Relaxed structures from a DFT study of the etch step *MoOF + *F → MoOF2(g) (the Mo is an adatom, and takes F from the terrace) on Mo(110) with 8.0 F per nm² on its terrace

They can include metastable forms and reference structures, such as a clean host or a free molecule. Learned potentials proposed many of the starting structures, and made any amorphous part.

A slab (F10Mo65O), relaxed in r2SCAN+rVV10 with the first 32 atoms held:
76
Lattice="10.8912 0 0 -3.6304 10.2683 0 0 0 22.5" pbc="T T F"
Mo 0.908 1.284 6
Mo 3.63 1.284 6
Mo 6.353 1.284 6
Mo 9.076 1.284 6
Mo 0 3.851 6
Mo 2.723 3.851 6
Mo 5.446 3.851 6
Mo 8.168 3.851 6
Mo -0.908 6.418 6
Mo 1.815 6.418 6
Mo 4.538 6.418 6
Mo 7.261 6.418 6
Mo -1.815 8.985 6
Mo 0.908 8.985 6
Mo 3.63 8.985 6
Mo 6.353 8.985 6
Mo 0 0 8.223
Mo 2.723 0 8.223
Mo 5.446 0 8.223
Mo 8.168 0 8.223
Mo -0.908 2.567 8.223
Mo 1.815 2.567 8.223
Mo 4.538 2.567 8.223
Mo 7.261 2.567 8.223
Mo -1.815 5.134 8.223
Mo 0.908 5.134 8.223
Mo 3.63 5.134 8.223
Mo 6.353 5.134 8.223
Mo -2.723 7.701 8.223
Mo 0 7.701 8.223
Mo 2.723 7.701 8.223
Mo 5.446 7.701 8.223
Mo -0.002 3.834 10.407
Mo 2.738 3.833 10.43
Mo 8.186 3.842 10.424
Mo 5.461 3.852 10.449
Mo 1.821 6.413 10.412
Mo -1.79 8.963 10.445
Mo 3.656 8.992 10.395
Mo 0.906 1.285 10.485
Mo 3.64 1.272 10.488
Mo 6.354 1.281 10.48
Mo 9.085 1.272 10.504
Mo -0.906 6.409 10.469
Mo 4.561 6.408 10.478
Mo 7.28 6.409 10.493
Mo 0.902 8.999 10.454
Mo 6.364 8.987 10.475
Mo 2.728 7.755 12.497
Mo 1.844 2.575 12.604
Mo 7.276 2.582 12.616
Mo -0.91 2.687 12.637
Mo 6.529 4.973 12.636
Mo -1.651 5.079 12.629
Mo 1.038 5.127 12.594
Mo -0.942 10.209 12.621
Mo 1.948 10.156 12.65
Mo 4.518 10.162 12.618
Mo 4.537 2.589 12.665
Mo 3.676 5.078 12.677
Mo 5.388 7.624 12.667
Mo 8.145 7.701 12.654
Mo -3.45 10.092 12.676
Mo 0.063 7.596 12.777
O 3.817 6.746 13.936
F 0.331 1.69 14.023
F 8.543 1.651 13.998
F 3.086 1.707 14.071
F 5.817 1.658 14.074
F 6.678 6.692 14.057
F -1.549 6.839 14.136
F 0.281 9.413 14.115
F 5.852 9.488 14.117
F 4.976 4.295 14.161
Mo 1.878 6.4 14.511
F 0.796 6.351 16.033

A slab (F10Mo65O), relaxed in r2SCAN+rVV10 with the first 32 atoms held:
76
Lattice="10.8912 0 0 -3.6304 10.2683 0 0 0 22.5" pbc="T T F"
Mo 0.908 1.284 6
Mo 3.63 1.284 6
Mo 6.353 1.284 6
Mo 9.076 1.284 6
Mo 0 3.851 6
Mo 2.723 3.851 6
Mo 5.446 3.851 6
Mo 8.168 3.851 6
Mo -0.908 6.418 6
Mo 1.815 6.418 6
Mo 4.538 6.418 6
Mo 7.261 6.418 6
Mo -1.815 8.985 6
Mo 0.908 8.985 6
Mo 3.63 8.985 6
Mo 6.353 8.985 6
Mo 0 0 8.223
Mo 2.723 0 8.223
Mo 5.446 0 8.223
Mo 8.168 0 8.223
Mo -0.908 2.567 8.223
Mo 1.815 2.567 8.223
Mo 4.538 2.567 8.223
Mo 7.261 2.567 8.223
Mo -1.815 5.134 8.223
Mo 0.908 5.134 8.223
Mo 3.63 5.134 8.223
Mo 6.353 5.134 8.223
Mo -2.723 7.701 8.223
Mo 0 7.701 8.223
Mo 2.723 7.701 8.223
Mo 5.446 7.701 8.223
Mo -0.002 3.834 10.407
Mo 2.738 3.833 10.43
Mo 8.186 3.842 10.424
Mo 5.461 3.852 10.449
Mo 1.821 6.413 10.412
Mo -1.79 8.963 10.445
Mo 3.656 8.993 10.394
Mo 0.906 1.285 10.485
Mo 3.641 1.271 10.489
Mo 6.354 1.28 10.48
Mo 9.086 1.272 10.503
Mo -0.906 6.409 10.468
Mo 4.561 6.407 10.479
Mo 7.28 6.408 10.493
Mo 0.902 8.999 10.454
Mo 6.364 8.987 10.475
Mo 2.728 7.756 12.496
Mo 1.843 2.577 12.603
Mo 7.277 2.581 12.616
Mo -0.91 2.688 12.638
Mo 6.527 4.971 12.637
Mo -1.65 5.079 12.629
Mo 1.038 5.128 12.594
Mo -0.942 10.209 12.622
Mo 1.951 10.157 12.649
Mo 4.518 10.163 12.619
Mo 4.539 2.591 12.664
Mo 3.675 5.077 12.679
Mo 5.388 7.624 12.665
Mo 8.145 7.702 12.655
Mo -3.451 10.09 12.677
Mo 0.062 7.595 12.777
O 3.817 6.748 13.936
F 0.332 1.69 14.022
F 8.544 1.651 13.998
F 3.087 1.704 14.068
F 5.816 1.658 14.076
F 6.679 6.692 14.055
F -1.549 6.841 14.138
F 0.279 9.411 14.115
F 5.853 9.491 14.118
F 4.977 4.297 14.163
Mo 1.88 6.399 14.512
F 0.81 6.339 16.042

A slab (F10Mo65O), relaxed in r2SCAN+rVV10 with the first 32 atoms held:
76
Lattice="10.8912 0 0 -3.6304 10.2683 0 0 0 22.5" pbc="T T F"
Mo 0.908 1.284 6
Mo 3.63 1.284 6
Mo 6.353 1.284 6
Mo 9.076 1.284 6
Mo 0 3.851 6
Mo 2.723 3.851 6
Mo 5.446 3.851 6
Mo 8.168 3.851 6
Mo -0.908 6.418 6
Mo 1.815 6.418 6
Mo 4.538 6.418 6
Mo 7.261 6.418 6
Mo -1.815 8.985 6
Mo 0.908 8.985 6
Mo 3.63 8.985 6
Mo 6.353 8.985 6
Mo 0 0 8.223
Mo 2.723 0 8.223
Mo 5.446 0 8.223
Mo 8.168 0 8.223
Mo -0.908 2.567 8.223
Mo 1.815 2.567 8.223
Mo 4.538 2.567 8.223
Mo 7.261 2.567 8.223
Mo -1.815 5.134 8.223
Mo 0.908 5.134 8.223
Mo 3.63 5.134 8.223
Mo 6.353 5.134 8.223
Mo -2.723 7.701 8.223
Mo 0 7.701 8.223
Mo 2.723 7.701 8.223
Mo 5.446 7.701 8.223
Mo -0.002 3.835 10.411
Mo 2.744 3.822 10.429
Mo 5.462 3.835 10.443
Mo 1.826 6.417 10.414
Mo 4.554 6.415 10.437
Mo -1.793 8.964 10.441
Mo 3.666 8.991 10.395
Mo 0.903 1.278 10.491
Mo 3.626 1.274 10.492
Mo 6.332 1.292 10.458
Mo 9.071 1.287 10.509
Mo 8.177 3.845 10.481
Mo -0.895 6.404 10.47
Mo 7.283 6.408 10.482
Mo 0.901 8.998 10.461
Mo 6.362 8.977 10.477
Mo 2.75 7.731 12.5
Mo 8.064 0.016 12.623
Mo 1.823 2.568 12.614
Mo -0.823 2.651 12.614
Mo 3.75 5.046 12.65
Mo 1.039 5.104 12.59
Mo 6.438 5.158 12.564
Mo 1.903 10.124 12.593
Mo -0.952 10.185 12.64
Mo 7.164 2.46 12.697
Mo 4.56 2.647 12.719
Mo -1.574 5.11 12.671
Mo 5.425 7.599 12.676
Mo 8.157 7.726 12.669
Mo -3.49 10.069 12.669
Mo 0.063 7.559 12.778
O 3.85 6.7 13.945
F 0.352 1.633 14.047
F 3.104 1.637 14.036
F 8.606 1.694 14.023
F 7.721 4.247 13.97
F 6.703 6.745 14.11
F 0.325 9.398 14.094
F 5.701 9.401 14.06
F -1.524 6.877 14.165
F 5.813 2.356 14.344
Mo 1.917 6.354 14.498
F 0.834 6.288 16.021

A slab (F8Mo64), relaxed in r2SCAN+rVV10 with the first 32 atoms held:
72
Lattice="10.8912 0 0 -3.6304 10.2683 0 0 0 22.5" pbc="T T F"
Mo 0.908 1.284 6
Mo 3.63 1.284 6
Mo 6.353 1.284 6
Mo 9.076 1.284 6
Mo 0 3.851 6
Mo 2.723 3.851 6
Mo 5.446 3.851 6
Mo 8.168 3.851 6
Mo -0.908 6.418 6
Mo 1.815 6.418 6
Mo 4.538 6.418 6
Mo 7.261 6.418 6
Mo -1.815 8.985 6
Mo 0.908 8.985 6
Mo 3.63 8.985 6
Mo 6.353 8.985 6
Mo 0 0 8.223
Mo 2.723 0 8.223
Mo 5.446 0 8.223
Mo 8.168 0 8.223
Mo -0.908 2.567 8.223
Mo 1.815 2.567 8.223
Mo 4.538 2.567 8.223
Mo 7.261 2.567 8.223
Mo -1.815 5.134 8.223
Mo 0.908 5.134 8.223
Mo 3.63 5.134 8.223
Mo 6.353 5.134 8.223
Mo -2.723 7.701 8.223
Mo 0 7.701 8.223
Mo 2.723 7.701 8.223
Mo 5.446 7.701 8.223
Mo 0.017 3.844 10.412
Mo 5.462 3.837 10.441
Mo 2.731 3.853 10.418
Mo 1.823 6.414 10.427
Mo 4.548 6.408 10.431
Mo -1.805 8.967 10.418
Mo 3.632 8.978 10.418
Mo 0.919 1.282 10.49
Mo 3.634 1.292 10.485
Mo 6.353 1.28 10.467
Mo 9.081 1.285 10.498
Mo 8.16 3.85 10.476
Mo -0.917 6.413 10.459
Mo 7.264 6.411 10.516
Mo 0.916 8.982 10.459
Mo 6.374 8.969 10.501
Mo 0.981 5.104 12.537
Mo 0.033 7.755 12.541
Mo 1.822 2.606 12.638
Mo 4.45 2.581 12.608
Mo -1.598 5.091 12.618
Mo 3.656 5.109 12.551
Mo 2.775 7.691 12.566
Mo 5.354 7.71 12.621
Mo -3.421 10.12 12.643
Mo -0.87 10.175 12.621
Mo 1.972 10.194 12.612
Mo 4.535 10.244 12.645
Mo 7.293 2.618 12.692
Mo 9.922 2.635 12.653
Mo 6.247 5.075 12.675
Mo -2.625 7.687 12.72
F 5.688 1.628 14.043
F 0.324 1.687 14.034
F 6.625 6.803 14.012
F 3.015 1.558 14.067
F 8.524 1.632 14.093
F 5.852 9.405 14.067
F -1.832 6.427 14.243
F 7.022 4.013 14.271

A slab (F10Mo65O), relaxed in r2SCAN+rVV10 with the first 32 atoms held:
76
Lattice="10.8912 0 0 -3.6304 10.2683 0 0 0 22.5" pbc="T T F"
Mo 0.908 1.284 6
Mo 3.63 1.284 6
Mo 6.353 1.284 6
Mo 9.076 1.284 6
Mo 0 3.851 6
Mo 2.723 3.851 6
Mo 5.446 3.851 6
Mo 8.168 3.851 6
Mo -0.908 6.418 6
Mo 1.815 6.418 6
Mo 4.538 6.418 6
Mo 7.261 6.418 6
Mo -1.815 8.985 6
Mo 0.908 8.985 6
Mo 3.63 8.985 6
Mo 6.353 8.985 6
Mo 0 0 8.223
Mo 2.723 0 8.223
Mo 5.446 0 8.223
Mo 8.168 0 8.223
Mo -0.908 2.567 8.223
Mo 1.815 2.567 8.223
Mo 4.538 2.567 8.223
Mo 7.261 2.567 8.223
Mo -1.815 5.134 8.223
Mo 0.908 5.134 8.223
Mo 3.63 5.134 8.223
Mo 6.353 5.134 8.223
Mo -2.723 7.701 8.223
Mo 0 7.701 8.223
Mo 2.723 7.701 8.223
Mo 5.446 7.701 8.223
Mo 0.9 1.238 10.385
Mo 3.645 1.28 10.435
Mo 6.354 1.29 10.424
Mo 2.737 3.871 10.426
Mo 5.454 3.861 10.425
Mo -0.892 6.396 10.431
Mo 4.536 6.441 10.409
Mo 3.631 8.988 10.432
Mo 9.073 1.267 10.482
Mo 0.007 3.823 10.471
Mo 8.174 3.836 10.502
Mo 1.824 6.427 10.464
Mo 7.265 6.409 10.491
Mo -1.802 8.964 10.494
Mo 0.91 8.99 10.484
Mo 6.351 8.974 10.514
Mo 1.858 2.441 12.539
Mo 0.072 0.037 12.624
Mo 8.078 0.061 12.631
Mo 4.612 2.586 12.606
Mo 7.25 2.602 12.622
Mo -1.758 5.143 12.646
Mo 3.695 5.125 12.582
Mo 6.284 5.193 12.619
Mo 0.048 7.617 12.617
Mo 2.793 7.697 12.619
Mo 5.354 7.715 12.642
Mo 1.871 10.254 12.593
Mo 2.73 0.052 12.678
Mo -0.75 2.452 12.677
Mo 0.897 5.084 12.663
Mo -2.501 7.544 12.668
F 7.555 4.278 14.031
F 5.799 9.422 13.994
F 8.506 1.709 14.085
F 6.686 6.88 14.063
F -2.389 9.303 14.084
F -0.661 4.177 14.154
O 2.256 5.202 14.236
F 1.431 7.724 14.214
F 0.494 10.104 14.199
Mo 2.732 3.425 14.572
F 4.514 2.506 14.745
F 2.23 2.553 16.157

A slab (F10Mo65O), relaxed in r2SCAN+rVV10 with the first 32 atoms held:
76
Lattice="10.8912 0 0 -3.6304 10.2683 0 0 0 22.5" pbc="T T F"
Mo 0.908 1.284 6
Mo 3.63 1.284 6
Mo 6.353 1.284 6
Mo 9.076 1.284 6
Mo 0 3.851 6
Mo 2.723 3.851 6
Mo 5.446 3.851 6
Mo 8.168 3.851 6
Mo -0.908 6.418 6
Mo 1.815 6.418 6
Mo 4.538 6.418 6
Mo 7.261 6.418 6
Mo -1.815 8.985 6
Mo 0.908 8.985 6
Mo 3.63 8.985 6
Mo 6.353 8.985 6
Mo 0 0 8.223
Mo 2.723 0 8.223
Mo 5.446 0 8.223
Mo 8.168 0 8.223
Mo -0.908 2.567 8.223
Mo 1.815 2.567 8.223
Mo 4.538 2.567 8.223
Mo 7.261 2.567 8.223
Mo -1.815 5.134 8.223
Mo 0.908 5.134 8.223
Mo 3.63 5.134 8.223
Mo 6.353 5.134 8.223
Mo -2.723 7.701 8.223
Mo 0 7.701 8.223
Mo 2.723 7.701 8.223
Mo 5.446 7.701 8.223
Mo 0.897 1.255 10.379
Mo 3.65 1.269 10.439
Mo 6.36 1.273 10.448
Mo 2.74 3.866 10.438
Mo 5.446 3.854 10.42
Mo -0.878 6.401 10.439
Mo 1.833 6.413 10.448
Mo 4.555 6.421 10.407
Mo 0.896 8.989 10.448
Mo 3.624 8.997 10.449
Mo 9.071 1.283 10.484
Mo 0.02 3.838 10.499
Mo 8.177 3.842 10.51
Mo 7.271 6.407 10.49
Mo -1.808 8.982 10.491
Mo 6.349 8.981 10.503
Mo 1.866 2.467 12.548
Mo 2.792 7.648 12.502
Mo 0.025 0.071 12.626
Mo 4.606 2.519 12.65
Mo 7.225 2.653 12.602
Mo 3.716 5.094 12.589
Mo 6.306 5.142 12.621
Mo 0.102 7.635 12.597
Mo 5.404 7.735 12.617
Mo -0.926 10.244 12.623
Mo -0.723 2.461 12.669
Mo -1.737 5.182 12.668
Mo 0.923 5.227 12.745
Mo -2.562 7.536 12.661
Mo 1.808 10.235 12.663
Mo 4.424 10.182 12.693
F 8.511 1.75 14.003
F -2.4 9.34 14.049
F 7.598 4.297 14.055
F 6.685 6.857 14.06
F 0.298 9.345 14.083
F 5.843 9.414 14.052
F -0.619 4.212 14.16
O 2.325 5.217 14.297
F 3.059 10.11 14.314
Mo 2.743 3.413 14.597
F 4.493 2.431 14.791
F 2.148 2.506 16.131

A slab (F10Mo65O), relaxed in r2SCAN+rVV10 with the first 32 atoms held:
76
Lattice="10.8912 0 0 -3.6304 10.2683 0 0 0 22.5" pbc="T T F"
Mo 0.908 1.284 6
Mo 3.63 1.284 6
Mo 6.353 1.284 6
Mo 9.076 1.284 6
Mo 0 3.851 6
Mo 2.723 3.851 6
Mo 5.446 3.851 6
Mo 8.168 3.851 6
Mo -0.908 6.418 6
Mo 1.815 6.418 6
Mo 4.538 6.418 6
Mo 7.261 6.418 6
Mo -1.815 8.985 6
Mo 0.908 8.985 6
Mo 3.63 8.985 6
Mo 6.353 8.985 6
Mo 0 0 8.223
Mo 2.723 0 8.223
Mo 5.446 0 8.223
Mo 8.168 0 8.223
Mo -0.908 2.567 8.223
Mo 1.815 2.567 8.223
Mo 4.538 2.567 8.223
Mo 7.261 2.567 8.223
Mo -1.815 5.134 8.223
Mo 0.908 5.134 8.223
Mo 3.63 5.134 8.223
Mo 6.353 5.134 8.223
Mo -2.723 7.701 8.223
Mo 0 7.701 8.223
Mo 2.723 7.701 8.223
Mo 5.446 7.701 8.223
Mo 0.906 1.258 10.379
Mo 3.648 1.26 10.426
Mo 2.745 3.866 10.438
Mo 5.45 3.867 10.435
Mo -0.876 6.403 10.447
Mo 1.818 6.426 10.417
Mo 4.561 6.412 10.435
Mo 3.624 8.998 10.445
Mo 6.371 1.264 10.454
Mo 9.086 1.279 10.481
Mo 0.018 3.843 10.5
Mo 8.184 3.847 10.49
Mo 7.278 6.406 10.474
Mo -1.81 8.979 10.507
Mo 0.893 8.995 10.468
Mo 6.351 8.977 10.495
Mo 1.883 2.476 12.543
Mo 2.78 7.644 12.494
Mo 0.038 0.055 12.623
Mo 4.657 2.461 12.638
Mo 7.324 2.59 12.573
Mo 3.593 5.155 12.556
Mo 0.129 7.587 12.613
Mo 5.429 7.734 12.591
Mo 2.732 0.004 12.658
Mo 5.438 0.046 12.736
Mo -0.702 2.459 12.658
Mo 6.33 5.044 12.673
Mo -1.82 5.152 12.675
Mo -2.613 7.512 12.661
Mo 4.448 10.134 12.708
Mo 0.908 5.2 12.756
O 4.717 4.155 13.935
F 8.569 1.693 14.006
F -2.36 9.312 14.029
F 7.624 4.236 14.119
F -0.573 4.257 14.125
F 6.623 6.83 14.082
F 0.326 9.266 14.079
F 5.885 9.434 14.075
F 3.083 10.002 14.335
Mo 3.03 3.096 14.565
F 2.342 5.075 14.563
F 2.59 1.856 15.881
